Relaxed point defects in AlGa4N5 (Cmc21)

Each is one defect in a periodic cell, named by the atoms that it adds and removes. Nearby atoms may have rearranged, and its site needn't be the most stable one. Unless it was free, the lattice is the bulk crystal's, which may come from another functional.

Ga in place of one N atom (Al8Ga33N39, charge +2), loosely relaxed in r2SCAN+rVV10:
80
Lattice="-7.9034 -2.7364 5.1376 7.9034 2.7364 5.1376 -7.9034 8.2091 0" pbc="T T T"
N -3.163 1.852 1.938
N -0.092 1.881 1.873
N -7.921 4.594 1.905
N -4.738 4.572 1.956
N -1.534 4.57 1.957
N -6.424 7.199 1.961
N -9.433 7.29 2.027
N -3.186 7.402 1.996
Ga 1.374 0.833 2.524
Ga -4.779 1.05 2.485
Ga -11.012 6.357 2.54
Ga -1.613 0.927 2.6
Al -0.008 3.636 2.56
Ga -6.348 3.681 2.585
Ga -3.145 3.683 2.586
Al -7.933 6.322 2.603
Ga -4.761 6.399 2.593
Ga -1.545 6.395 2.595
Ga -4.962 -0.891 4.304
N -6.551 -1.888 4.362
N -0.01 3.608 4.439
N -7.91 0.865 4.457
N -1.547 0.931 4.535
N 1.536 0.93 4.505
N -4.764 0.975 4.468
N -12.646 3.666 4.54
N -6.379 3.671 4.54
N -3.163 3.652 4.523
N -7.928 6.318 4.479
N -4.726 6.385 4.522
N -1.539 6.399 4.539
N 1.535 6.404 4.528
N -0.001 9.045 4.477
N 3.152 3.644 4.571
N -9.448 3.683 4.556
N -11.143 6.45 4.672
N -3.111 9.12 4.701
Al -7.957 -0.892 5.117
Ga -9.471 1.829 5.145
Ga -6.363 1.83 5.145
Ga -3.151 1.825 5.144
Al -0.021 1.862 5.098
Ga -14.259 4.537 5.144
Ga -4.756 4.547 5.149
Ga -1.564 4.552 5.142
Ga 1.523 4.571 5.129
Ga 4.762 4.581 5.146
Ga -6.337 7.256 5.1
Ga 3.145 1.806 5.169
Ga -11.058 4.543 5.174
Al -7.905 4.565 5.163
Ga -3.141 7.247 5.199
Ga -9.431 7.322 5.185
Al -0.003 7.292 5.155
Ga 3.145 7.291 5.153
Ga -1.492 10.058 5.224
Ga -4.476 -1.275 6.607
N -0.029 1.922 6.972
N -6.304 7.222 7.04
N -6.33 1.749 7.103
N -3.124 1.847 7.085
N -4.741 4.543 7.092
N -7.886 4.583 7.05
N -1.533 4.55 7.096
N 1.498 4.582 7.074
N -9.221 7.321 7.123
N -3.144 7.271 7.144
N 3.125 1.821 7.222
Ga 1.406 0.823 7.55
Ga -1.537 0.944 7.716
Ga -6.324 3.63 7.72
Ga -3.138 3.684 7.716
Al -0.007 3.656 7.699
Al -7.786 6.33 7.726
Ga -4.727 6.363 7.734
Ga -1.542 6.367 7.74
Ga -4.672 1.014 7.796
Ga -10.665 6.433 7.984
N -1.568 0.923 9.665
N -3.163 3.665 9.654

Ga in place of one N atom (Al8Ga33N39, charge +4), loosely relaxed in r2SCAN+rVV10:
80
Lattice="-7.9034 -2.7364 5.1376 7.9034 2.7364 5.1376 -7.9034 8.2091 0" pbc="T T T"
N -3.186 1.836 1.932
N -0.026 1.875 1.881
N -7.913 4.625 1.911
N -4.767 4.569 1.947
N -1.545 4.556 1.941
N -9.442 7.304 1.949
N -3.185 7.27 1.909
N -6.388 7.3 1.982
Ga -4.785 0.935 2.531
Ga -1.589 0.949 2.537
Ga -11.073 6.451 2.536
Ga 1.517 0.938 2.587
Al -0.047 3.616 2.556
Ga -6.36 3.665 2.583
Ga -3.165 3.669 2.569
Al -7.921 6.384 2.56
Ga -4.793 6.383 2.59
Ga -1.571 6.378 2.565
N -7.944 0.875 4.419
N -0.031 3.629 4.446
N 1.473 6.57 4.4
N -0.011 9.072 4.429
N -6.404 -1.755 4.52
N -4.764 0.931 4.471
N 1.506 0.94 4.535
N -1.567 0.958 4.522
N -9.482 3.685 4.535
N -6.414 3.673 4.545
N -3.204 3.675 4.513
N 3.119 3.699 4.499
N -7.93 6.346 4.476
N -11.12 6.387 4.501
N -4.775 6.416 4.537
N -1.582 6.402 4.502
N -3.173 9.167 4.487
Ga -9.515 7.318 4.896
Al -7.931 -0.858 5.131
Ga -4.792 -0.873 5.118
Ga -9.477 1.828 5.131
Ga -6.373 1.793 5.061
Ga -3.2 1.846 5.109
Al -0.02 1.863 5.119
Ga 3.103 1.858 5.131
Ga -11.111 4.546 5.101
Al -7.937 4.585 5.143
Ga -4.793 4.568 5.116
Ga -1.607 4.561 5.126
Ga 1.515 4.595 5.104
Ga 4.715 4.579 5.142
Ga -6.372 7.313 5.14
Ga -3.161 7.318 5.082
Ga -1.595 10.064 5.146
Ga -14.291 4.7 5.227
Al -0.126 7.282 5.206
Ga 3.173 7.273 5.177
N -6.391 1.693 7.024
N -0.01 1.88 7.012
N 1.503 4.584 7.049
N -3.069 7.371 7.024
N -4.758 -0.919 7.061
N -3.202 1.832 7.061
N 3.123 1.818 7.064
N -4.83 4.602 7.106
N -1.579 4.561 7.078
N -7.885 4.697 7.086
N -6.443 7.219 7.156
Ga -8.427 6.666 7.445
Ga -6.348 3.442 7.545
Ga -4.577 6.495 7.546
Ga -4.758 0.891 7.708
Ga 1.537 0.928 7.721
Ga -1.587 1.119 7.749
Ga -3.181 3.685 7.712
Al -0.026 3.674 7.674
Ga -11.202 6.311 7.724
Ga -1.538 6.385 7.724
Al -6.538 5.602 8.493
N -4.911 6.368 9.535
N -3.18 3.671 9.642
N -1.557 0.94 9.65

Ga in place of one N atom (Al8Ga33N39, charge -2), loosely relaxed in r2SCAN+rVV10:
80
Lattice="-7.9034 -2.7364 5.1376 7.9034 2.7364 5.1376 -7.9034 8.2091 0" pbc="T T T"
N -3.183 1.839 1.942
N -0.128 1.845 1.876
N -7.924 4.586 1.896
N -6.434 7.148 1.948
N -4.743 4.548 1.963
N -1.508 4.489 1.966
N -3.063 7.166 1.951
N -9.423 7.288 1.958
Ga -4.787 0.927 2.461
Ga -11.054 6.375 2.457
Ga -1.632 0.909 2.589
Al 0.036 3.592 2.553
Ga -6.348 3.662 2.585
Ga -3.147 3.654 2.586
Al -7.943 6.323 2.581
Ga -1.494 6.316 2.577
Ga -4.744 6.421 2.555
Ga 1.367 0.792 2.652
N -6.443 -1.841 4.378
N -4.762 0.984 4.375
N -11.009 6.356 4.37
N -7.899 0.854 4.474
N -1.579 0.926 4.54
N 0.003 3.579 4.452
N -12.629 3.67 4.543
N -9.418 3.654 4.538
N -6.369 3.677 4.534
N -3.158 3.666 4.525
N -7.91 6.306 4.462
N -4.732 6.393 4.502
N -1.498 6.374 4.528
N 1.536 6.434 4.536
N 0.023 9.063 4.464
N 1.436 0.872 4.641
N 3.15 3.75 4.622
N -3.072 9.076 4.625
Ga -4.767 -0.922 4.901
Ga 3.142 1.812 4.972
Al -7.901 -0.923 5.123
Ga -6.324 1.81 5.145
Ga -1.548 4.539 5.148
Ga -14.235 4.591 5.15
Ga -4.752 4.565 5.143
Ga -9.486 7.277 5.139
Al 0.003 7.318 5.149
Ga -9.445 1.818 5.163
Ga -3.202 1.808 5.151
Al -0.054 1.832 5.162
Ga -11.033 4.591 5.156
Al -7.902 4.566 5.151
Ga 1.525 4.584 5.154
Ga 4.773 4.589 5.158
Ga -6.349 7.247 5.153
Ga -3.124 7.246 5.15
Ga 3.157 7.31 5.165
Ga -1.516 10.044 5.158
N 3.147 1.814 6.995
N -0.045 1.907 7.029
N -7.901 4.635 7.036
Ga -4.731 -0.951 7.091
N -6.433 1.922 7.092
N -3.126 1.943 7.084
N -4.735 4.581 7.092
N -1.514 4.566 7.1
N 1.478 4.568 7.09
N -6.315 7.243 7.088
N -3.142 7.245 7.078
N -9.285 7.294 7.081
Ga 1.529 0.908 7.594
Ga -1.602 0.911 7.696
Al -0.012 3.638 7.723
Ga -6.346 3.711 7.719
Ga -3.127 3.719 7.723
Al -7.833 6.378 7.72
Ga -4.727 6.402 7.742
Ga -1.551 6.382 7.731
Ga -4.764 1.113 7.788
Ga -10.828 6.275 7.792
N -1.554 0.931 9.649
N -3.15 3.69 9.663

Ga in place of one N atom (Al8Ga33N39, charge +3, atomic moments summing to 0.7 μB), loosely relaxed in r2SCAN+rVV10:
80
Lattice="-7.9034 -2.7364 5.1376 7.9034 2.7364 5.1376 -7.9034 8.2091 0" pbc="T T T"
N -3.144 1.857 1.925
N -0.047 1.881 1.886
N -7.918 4.611 1.901
N -1.539 4.557 1.949
N -4.744 4.568 1.954
N -6.392 7.248 1.964
N -9.425 7.296 2.031
N -3.186 7.373 1.979
Ga -4.771 1.086 2.466
Ga -10.999 6.352 2.518
Ga 1.369 0.841 2.611
Ga -1.603 0.934 2.601
Al -0.015 3.642 2.564
Ga -6.355 3.681 2.58
Ga -3.148 3.685 2.584
Al -7.917 6.338 2.603
Ga -4.759 6.383 2.601
Ga -1.53 6.367 2.588
Ga -4.924 -0.839 4.224
N -6.49 -1.859 4.416
N -4.764 1.005 4.45
N -0.015 3.605 4.442
N -7.906 0.864 4.455
N -1.551 0.932 4.538
N 1.533 0.933 4.544
N -12.649 3.658 4.541
N -9.441 3.677 4.547
N -6.384 3.677 4.532
N -3.163 3.656 4.522
N -7.926 6.328 4.482
N -4.734 6.386 4.527
N -1.543 6.406 4.533
N 1.529 6.407 4.523
N -0.006 9.06 4.48
N 3.152 3.642 4.555
N -11.157 6.448 4.69
N -3.123 9.12 4.706
Al -7.935 -0.884 5.126
Ga -9.469 1.821 5.137
Ga -6.37 1.841 5.134
Ga -3.155 1.833 5.139
Al -0.033 1.866 5.12
Ga -14.253 4.537 5.139
Ga -11.049 4.515 5.148
Ga -4.762 4.543 5.146
Ga -1.568 4.555 5.141
Ga 1.513 4.576 5.124
Ga 4.77 4.584 5.134
Ga -6.338 7.254 5.124
Ga 3.142 1.818 5.178
Al -7.905 4.568 5.157
Ga -3.15 7.231 5.211
Ga -9.431 7.322 5.176
Al -0.005 7.298 5.152
Ga 3.143 7.282 5.151
Ga -1.495 10.07 5.231
Ga -4.394 -1.386 6.518
N -0.039 1.905 6.995
N -7.898 4.594 7.047
N -6.36 1.775 7.091
N -3.153 1.807 7.084
N -4.744 4.542 7.087
N -1.538 4.544 7.092
N 1.492 4.581 7.065
N -6.32 7.231 7.061
N -9.287 7.303 7.129
N -3.15 7.268 7.149
N 3.133 1.832 7.226
Ga 1.411 0.829 7.572
Ga -1.554 0.934 7.731
Ga -6.335 3.651 7.717
Ga -3.145 3.679 7.712
Al -0.011 3.651 7.701
Al -7.803 6.336 7.727
Ga -4.736 6.357 7.738
Ga -1.538 6.366 7.733
Ga -4.739 1.064 7.789
Ga -10.627 6.309 8.024
N -3.165 3.664 9.646
N -1.55 0.928 9.674

Ga in place of one N atom (Al8Ga33N39, charge +1, atomic moments summing to 2.2 μB), loosely relaxed in r2SCAN+rVV10:
80
Lattice="-7.9034 -2.7364 5.1376 7.9034 2.7364 5.1376 -7.9034 8.2091 0" pbc="T T T"
N -3.172 1.837 1.943
N -0.072 1.86 1.888
N -7.913 4.594 1.888
N -3.108 7.216 1.946
N -4.746 4.55 1.95
N -1.523 4.509 1.954
N -6.403 7.206 1.951
N -9.419 7.287 1.961
Ga -4.779 0.959 2.487
Ga -11.026 6.36 2.485
Ga -1.628 0.91 2.588
Al 0.003 3.621 2.568
Ga -6.348 3.661 2.577
Ga -3.152 3.664 2.58
Al -7.929 6.322 2.575
Ga -1.507 6.326 2.572
Ga -4.747 6.384 2.571
Ga 1.283 0.756 2.69
N -6.423 -1.836 4.437
N -4.754 0.974 4.433
N -11.017 6.361 4.432
N -7.899 0.855 4.471
N -1.557 0.925 4.536
N 0 3.587 4.455
N -12.639 3.662 4.531
N -9.424 3.656 4.528
N -6.371 3.675 4.527
N -3.158 3.663 4.519
N -7.904 6.322 4.46
N -4.736 6.389 4.507
N -1.515 6.389 4.519
N 1.533 6.416 4.524
N 0.008 9.064 4.46
N 1.485 0.903 4.602
N 3.152 3.7 4.59
N -3.115 9.102 4.594
Ga -4.762 -0.918 4.712
Al -7.909 -0.905 5.125
Ga -9.456 1.818 5.146
Ga -6.35 1.831 5.131
Ga -3.168 1.83 5.138
Ga 3.146 1.816 5.1
Ga -1.556 4.55 5.141
Ga -14.242 4.556 5.133
Ga -11.035 4.55 5.136
Al -7.903 4.567 5.139
Ga -4.755 4.554 5.141
Ga -9.459 7.285 5.131
Al 0.001 7.308 5.141
Al -0.043 1.848 5.16
Ga 1.515 4.582 5.158
Ga 4.78 4.585 5.158
Ga -6.338 7.246 5.153
Ga -3.136 7.24 5.158
Ga 3.151 7.295 5.15
Ga -1.516 10.049 5.163
Ga -4.726 -0.938 7.026
N -0.031 1.891 7.031
N -7.91 4.627 7.028
N 3.155 1.817 7.075
N -6.413 1.873 7.092
N -3.137 1.884 7.084
N -4.74 4.565 7.086
N -1.516 4.551 7.09
N 1.497 4.56 7.092
N -9.346 7.29 7.089
N -6.334 7.256 7.086
N -3.144 7.256 7.083
Ga 1.517 0.895 7.617
Ga -1.574 0.922 7.716
Al -0.007 3.638 7.719
Ga -6.355 3.71 7.713
Ga -3.126 3.714 7.715
Al -7.842 6.37 7.713
Ga -4.733 6.389 7.728
Ga -1.544 6.375 7.718
Ga -4.768 1.223 7.827
Ga -10.752 6.22 7.838
N -1.542 0.93 9.661
N -3.156 3.67 9.652

Ga in place of one N atom (Al8Ga33N39, charge -1, atomic moments summing to 0.8 μB), loosely relaxed in r2SCAN+rVV10:
80
Lattice="-7.9034 -2.7364 5.1376 7.9034 2.7364 5.1376 -7.9034 8.2091 0" pbc="T T T"
N -3.197 1.841 1.948
N -0.152 1.865 1.872
N -7.91 4.601 1.895
N -1.528 4.509 1.962
N -4.749 4.561 1.958
N -6.404 7.232 1.954
N -3.075 7.213 1.95
N -9.413 7.293 1.957
Ga -4.794 0.925 2.476
Ga -11.037 6.365 2.454
Ga -1.649 0.908 2.59
Al 0.001 3.608 2.556
Ga -6.346 3.664 2.587
Ga -3.157 3.661 2.587
Al -7.92 6.345 2.576
Ga -1.504 6.334 2.575
Ga -4.737 6.424 2.556
Ga 1.306 0.86 2.67
N -6.453 -1.844 4.377
N -4.765 0.967 4.396
N -10.996 6.354 4.365
N -7.905 0.855 4.474
N -1.573 0.926 4.54
N -0.003 3.582 4.451
N -12.626 3.669 4.541
N -9.415 3.653 4.534
N -6.367 3.669 4.536
N -3.161 3.656 4.528
N -7.896 6.311 4.456
N -4.727 6.389 4.499
N -1.498 6.375 4.526
N 1.537 6.421 4.532
N 0.028 9.061 4.465
N 1.452 0.887 4.629
N 3.144 3.727 4.633
N -3.074 9.08 4.628
Ga -4.768 -0.947 4.842
Ga 3.152 1.804 5.026
Al -7.911 -0.918 5.117
Ga -6.333 1.808 5.137
Ga -3.201 1.802 5.143
Ga -1.555 4.54 5.146
Ga -14.233 4.59 5.138
Ga -11.025 4.587 5.146
Al -7.898 4.568 5.145
Ga -4.754 4.561 5.143
Ga -6.338 7.249 5.147
Ga -3.121 7.242 5.149
Ga -9.471 7.276 5.129
Al 0.006 7.315 5.147
Ga -9.454 1.819 5.155
Al -0.054 1.838 5.165
Ga 1.511 4.582 5.166
Ga 4.776 4.584 5.165
Ga 3.154 7.306 5.158
Ga -1.508 10.045 5.161
N 3.151 1.81 7.018
N -0.045 1.905 7.029
N -7.896 4.625 7.033
Ga -4.714 -0.964 7.054
N -6.428 1.884 7.093
N -3.165 1.873 7.09
N -1.525 4.55 7.098
N -4.738 4.564 7.092
N 1.479 4.567 7.098
N -6.302 7.241 7.081
N -3.134 7.241 7.074
N -9.262 7.295 7.075
Ga 1.525 0.899 7.595
Ga -1.587 0.905 7.698
Al -0.015 3.637 7.725
Ga -6.349 3.698 7.717
Ga -3.136 3.691 7.716
Al -7.813 6.371 7.717
Ga -4.715 6.391 7.737
Ga -1.543 6.379 7.726
Ga -10.774 6.304 7.812
Ga -4.803 1.136 7.852
N -1.557 0.928 9.648
N -3.155 3.676 9.657

Al in place of one N atom (Al9Ga32N39, charge +2), loosely relaxed in r2SCAN+rVV10:
80
Lattice="-7.9034 -2.7364 5.1376 7.9034 2.7364 5.1376 -7.9034 8.2091 0" pbc="T T T"
N 0.028 1.906 1.882
N -7.871 4.619 1.883
N -9.388 7.296 1.943
N -6.307 7.262 1.929
N -3.247 7.363 1.931
N -3.138 1.805 1.982
N -4.727 4.493 1.973
N -1.535 4.564 1.969
Ga -11.021 6.409 2.52
Ga -4.75 0.915 2.59
Ga -1.538 0.918 2.581
Ga 1.571 1.038 2.603
Ga -6.342 3.618 2.601
Ga -3.117 3.619 2.607
Al 0.021 3.674 2.581
Al -7.887 6.367 2.564
Ga -1.577 6.41 2.575
Ga -4.728 6.185 2.767
N -6.51 -1.835 4.39
N -0.146 9.001 4.392
N -7.89 0.86 4.469
N -1.522 0.949 4.52
N 1.542 0.952 4.534
N -9.308 3.61 4.477
N -3.162 3.637 4.543
N 0.009 3.628 4.46
N -7.878 6.33 4.456
N -10.99 6.389 4.453
N -1.562 6.393 4.521
N 1.532 6.442 4.544
N -4.736 0.861 4.562
N -6.322 3.643 4.554
N 3.151 3.715 4.626
N -12.651 3.79 4.629
N -4.736 6.371 4.617
N -3.194 9.138 4.588
Ga -10.802 4.549 4.949
Ga -4.819 -0.982 5.013
Al -7.938 -0.885 5.119
Al -0.013 1.876 5.121
Ga -1.565 4.542 5.14
Al -7.831 4.562 5.133
Ga -9.438 7.328 5.121
Ga -6.347 7.305 5.148
Al -0.026 7.279 5.134
Ga -1.612 10.066 5.145
Ga -9.434 1.796 5.158
Ga -6.325 1.795 5.175
Ga -3.147 1.803 5.173
Ga 3.138 1.874 5.188
Ga -4.733 4.517 5.223
Ga 1.548 4.593 5.176
Ga 4.747 4.602 5.18
Ga -3.138 7.306 5.17
Ga 3.146 7.32 5.174
Al -12.691 5.189 6.22
N -0.015 1.907 6.993
N -7.917 4.584 7.014
N -6.31 1.769 7.127
N 3.158 1.812 7.117
N -3.15 1.852 7.108
N -1.526 4.54 7.088
N 1.534 4.537 7.128
N -9.472 7.317 7.071
N -6.404 7.261 7.106
N -3.142 7.287 7.12
N -4.748 4.576 7.156
Ga 1.515 0.928 7.614
Al -7.976 6.343 7.639
Ga -1.549 0.963 7.707
Ga -6.334 3.629 7.733
Al 0 3.641 7.714
Ga -3.141 3.673 7.742
Ga -4.757 6.418 7.713
Ga -1.514 6.369 7.656
Ga -4.671 0.858 7.823
Ga -11.171 6.735 7.82
N -1.565 0.952 9.668
N -3.16 3.706 9.684
Ga -6.599 7.268 10.002

Al in place of one N atom (Al9Ga32N39, charge +4), loosely relaxed in r2SCAN+rVV10:
80
Lattice="-7.9034 -2.7364 5.1376 7.9034 2.7364 5.1376 -7.9034 8.2091 0" pbc="T T T"
N -3.195 1.842 1.915
N -0.024 1.887 1.868
N -4.765 4.58 1.942
N -1.542 4.575 1.948
N -3.169 7.302 1.914
N -7.922 4.624 2.003
N -9.455 7.302 1.985
N -6.392 7.307 2.067
Ga -4.786 0.931 2.526
Ga -1.593 0.968 2.511
Ga -11.099 6.431 2.512
Ga 1.524 0.967 2.59
Al -0.044 3.628 2.556
Ga -6.344 3.654 2.588
Ga -3.162 3.672 2.559
Al -7.94 6.395 2.616
Ga -4.765 6.397 2.59
Ga -1.57 6.398 2.591
N -7.943 0.875 4.422
N -0.03 3.631 4.446
N 1.461 6.578 4.419
N -6.417 -1.777 4.534
N -4.763 0.928 4.468
N -1.575 1.004 4.485
N 1.51 0.966 4.535
N -9.499 3.673 4.543
N -6.391 3.666 4.543
N -3.198 3.683 4.5
N 3.113 3.71 4.489
N -11.167 6.375 4.469
N -4.754 6.409 4.534
N -1.561 6.413 4.528
N -3.166 9.172 4.483
N 0.011 9.059 4.6
N -7.979 6.374 4.669
Ga -9.655 7.4 4.873
Al -7.946 -0.867 5.115
Ga -4.82 -0.877 5.12
Ga -9.483 1.815 5.139
Ga -6.371 1.786 5.071
Ga -3.207 1.865 5.109
Al -0.024 1.873 5.122
Ga 3.12 1.876 5.121
Al -7.933 4.503 5.118
Ga -11.124 4.55 5.106
Ga -4.774 4.564 5.121
Ga -1.602 4.563 5.125
Ga 1.511 4.599 5.103
Ga 4.718 4.572 5.121
Ga -3.147 7.328 5.089
Ga -6.29 7.362 5.098
Ga -1.566 10.047 5.136
Ga 3.166 7.278 5.165
Ga -14.308 4.689 5.298
Al -0.118 7.292 5.287
Al -8.214 6.557 6.81
N -6.395 1.723 7.03
N -0.022 1.856 7.013
N 1.499 4.577 7.05
N -3.099 7.344 7.033
N -4.758 -0.912 7.059
N -3.195 1.819 7.055
N 3.104 1.812 7.055
N -4.788 4.571 7.089
N -1.57 4.553 7.076
N -7.877 4.706 7.084
N -6.455 7.201 7.152
Ga -6.307 3.473 7.578
Ga -4.6 6.441 7.574
Ga -4.764 0.901 7.697
Ga 1.522 0.916 7.734
Ga -1.594 0.999 7.71
Ga -3.154 3.657 7.711
Al -0.032 3.654 7.674
Ga -11.126 6.377 7.698
Ga -1.563 6.366 7.736
Al -6.671 5.669 8.555
N -1.564 0.924 9.638
N -3.181 3.67 9.641
N -4.923 6.374 9.555

Al in place of one N atom (Al9Ga32N39, charge +6), loosely relaxed in r2SCAN+rVV10:
80
Lattice="-7.9034 -2.7364 5.1376 7.9034 2.7364 5.1376 -7.9034 8.2091 0" pbc="T T T"
N -0.036 1.861 1.948
N -1.538 4.525 1.935
N -7.917 4.556 1.872
N -4.781 4.552 1.928
N -6.359 7.268 1.934
N -3.18 1.842 2.014
N -9.415 7.264 2.031
N -3.184 7.25 1.963
Ga -4.781 0.985 2.54
Ga -3.173 3.729 2.521
Ga -10.997 6.328 2.527
Al -7.867 6.281 2.508
Ga -1.634 0.901 2.603
Ga -6.354 3.641 2.581
Al -0.041 3.635 2.61
Ga -4.768 6.348 2.591
Ga -1.545 6.325 2.578
Ga 1.238 0.724 2.709
Ga -2.894 8.858 2.8
Ga -4.913 -1.025 4.348
N -7.742 6.213 4.393
N -6.512 -1.878 4.477
N -7.892 0.836 4.493
N -6.343 3.598 4.536
N -0.044 3.581 4.489
N -12.659 3.672 4.526
N -9.457 3.671 4.533
N -3.171 3.834 4.467
N -4.725 6.402 4.517
N -1.541 6.421 4.517
N 1.516 6.392 4.523
N -0.054 9.069 4.452
N -1.646 0.858 4.628
N 1.481 0.917 4.582
N 3.129 3.647 4.615
N -3.193 9.129 4.615
N -4.647 0.842 4.67
N -11.061 6.495 4.68
Ga -3.183 2.125 4.999
Ga -9.193 7.117 4.959
Ga -9.467 1.814 5.131
Ga -14.272 4.516 5.119
Al -7.88 4.471 5.139
Ga -4.812 4.594 5.149
Al -0.014 7.294 5.127
Ga 3.123 7.289 5.134
Al -7.943 -0.896 5.183
Ga -6.357 1.786 5.18
Ga 3.102 1.811 5.202
Al -0.074 1.855 5.183
Ga -11.064 4.529 5.171
Ga -1.541 4.616 5.161
Ga 1.482 4.575 5.195
Ga 4.744 4.578 5.209
Ga -6.275 7.249 5.157
Ga -3.144 7.229 5.198
Ga -1.551 10.038 5.204
Al -3.096 -0.01 5.859
N -3.216 1.59 6.999
N -0.069 1.876 7.049
N -7.952 4.612 7.018
N -9.598 7.327 7.013
N -6.417 1.802 7.124
N -4.77 4.527 7.083
N -1.546 4.512 7.101
N 1.509 4.527 7.136
N -6.413 7.231 7.073
N -3.175 7.259 7.129
N 3.125 1.79 7.253
Ga 1.406 0.828 7.619
Al -0.015 3.633 7.748
Ga -6.397 3.7 7.726
Ga -3.16 3.736 7.731
Al -7.913 6.339 7.705
Ga -4.773 6.364 7.737
Ga -1.557 6.362 7.73
Ga -1.534 0.961 7.846
Ga -4.847 1.281 7.932
N -3.177 3.627 9.645
N -1.576 0.926 9.74

Al in place of one N atom (Al9Ga32N39, charge -2), relaxed in r2SCAN+rVV10:
80
Lattice="-7.9034 -2.7364 5.1376 7.9034 2.7364 5.1376 -7.9034 8.2091 0" pbc="T T T"
N -3.181 1.842 1.941
N -0.132 1.844 1.876
N -7.925 4.584 1.897
N -6.436 7.139 1.947
N -4.744 4.547 1.964
N -1.507 4.486 1.967
N -3.059 7.158 1.951
N -9.419 7.291 1.958
Ga -4.789 0.935 2.448
Ga -11.049 6.37 2.444
Ga -1.635 0.91 2.591
Al 0.038 3.59 2.554
Ga -6.349 3.664 2.587
Ga -3.146 3.656 2.587
Al -7.945 6.319 2.582
Ga -1.488 6.311 2.578
Ga -4.743 6.42 2.555
Ga 1.357 0.783 2.667
N -6.453 -1.847 4.362
N -4.764 0.996 4.361
N -11 6.352 4.356
N -7.898 0.854 4.477
N -1.581 0.926 4.541
N 0.002 3.579 4.452
N -12.628 3.671 4.546
N -9.416 3.653 4.54
N -6.37 3.679 4.535
N -3.157 3.667 4.526
N -7.91 6.305 4.462
N -4.732 6.391 4.501
N -1.496 6.374 4.528
N 1.535 6.436 4.537
N 0.021 9.063 4.465
N 3.147 3.753 4.636
N -3.07 9.075 4.637
N 1.43 0.869 4.659
Ga -4.771 -0.92 4.856
Ga 3.139 1.813 4.977
Al -7.901 -0.923 5.123
Ga -6.324 1.812 5.146
Ga -1.548 4.539 5.15
Ga -14.235 4.593 5.149
Ga -4.752 4.564 5.143
Ga -9.485 7.276 5.138
Ga -9.444 1.817 5.166
Ga -3.205 1.809 5.151
Al -0.06 1.834 5.166
Ga -11.03 4.591 5.156
Al -7.902 4.567 5.153
Ga 1.518 4.588 5.156
Ga 4.775 4.592 5.159
Ga -6.348 7.24 5.156
Ga -3.124 7.24 5.151
Al 0.002 7.319 5.151
Ga 3.157 7.31 5.167
Ga -1.513 10.049 5.16
N 3.146 1.814 7
N -0.05 1.912 7.03
N -7.902 4.637 7.037
Al -4.728 -0.957 7.067
N -6.439 1.929 7.093
N -3.126 1.948 7.084
N -4.735 4.582 7.093
N -1.513 4.568 7.101
N 1.472 4.572 7.09
N -6.31 7.237 7.088
N -3.14 7.24 7.077
N -9.272 7.299 7.079
Ga 1.52 0.903 7.579
Ga -1.603 0.913 7.697
Al -0.013 3.64 7.727
Ga -6.347 3.717 7.72
Ga -3.125 3.723 7.723
Al -7.828 6.379 7.722
Ga -4.723 6.401 7.745
Ga -1.549 6.381 7.733
Ga -4.768 1.121 7.798
Ga -10.811 6.27 7.801
N -1.555 0.933 9.649
N -3.15 3.692 9.663

Al in place of one N atom (Al9Ga32N39, charge -4), loosely relaxed in r2SCAN+rVV10:
80
Lattice="-7.9034 -2.7364 5.1376 7.9034 2.7364 5.1376 -7.9034 8.2091 0" pbc="T T T"
N -9.429 6.863 1.698
N -3.412 1.932 1.759
N -7.847 4.556 1.912
N -6.285 7.183 1.947
Al -0.418 1.659 1.975
N -4.708 4.553 1.972
N -1.569 4.709 1.973
N -3.176 7.304 1.963
Ga -3.082 3.614 2.53
Al -7.881 6.368 2.501
Ga -4.744 0.879 2.587
Ga 1.595 0.902 2.591
Ga -6.293 3.642 2.594
Ga -11.047 6.444 2.595
Ga -4.717 6.358 2.594
Ga -1.57 6.492 2.595
Al -0.035 3.821 2.686
Ga -2.134 0.524 2.835
N -6.338 -1.824 4.401
N -7.93 0.944 4.35
N -7.909 6.344 4.41
N 0.058 9.068 4.412
N -4.831 0.94 4.548
N -12.653 3.641 4.524
N -9.429 3.682 4.531
N -6.371 3.69 4.546
N -3.16 3.672 4.492
N 3.127 3.664 4.479
N -4.724 6.397 4.534
N 1.546 6.446 4.54
N -3.178 9.133 4.46
N 1.585 0.911 4.598
N 0.012 3.741 4.587
N -11.11 6.308 4.555
N -1.533 6.467 4.551
Al -7.97 -0.919 4.801
Ga 4.791 4.549 5.041
Ga -1.542 10.063 5.029
Ga -4.782 -0.919 5.125
Ga 3.17 1.84 5.119
Al 0.03 1.894 5.071
Al -7.907 4.602 5.12
Ga -4.749 4.566 5.143
Ga -9.511 7.279 5.1
Ga -6.351 7.294 5.118
N -1.543 0.969 5.227
Ga -9.441 1.82 5.166
Ga -6.416 1.822 5.168
Ga -3.221 1.836 5.155
Ga -11.065 4.523 5.167
Ga -14.246 4.595 5.152
Ga -1.59 4.61 5.157
Ga 1.608 4.611 5.195
Ga 3.166 7.299 5.179
Ga -3.152 7.355 5.184
Al 0.011 7.351 5.168
N 3.15 1.798 7.028
N 0.094 1.967 7.042
N -7.887 4.632 7.013
N -4.684 -0.901 7.057
N -6.405 1.909 7.113
N -3.306 1.909 7.094
N -4.755 4.597 7.081
N -1.577 4.585 7.089
N 1.54 4.57 7.117
N -9.412 7.166 7.066
N -6.375 7.26 7.062
N -3.2 7.275 7.115
Ga -1.589 0.93 7.347
Ga 1.576 0.915 7.612
Al -0.005 3.703 7.636
Ga -4.83 0.92 7.692
Ga -6.333 3.71 7.726
Ga -3.173 3.691 7.72
Ga -11.041 6.406 7.683
Al -7.884 6.375 7.687
Ga -4.771 6.407 7.727
Ga -1.564 6.431 7.714
N -1.614 0.888 9.344
N -3.148 3.705 9.641
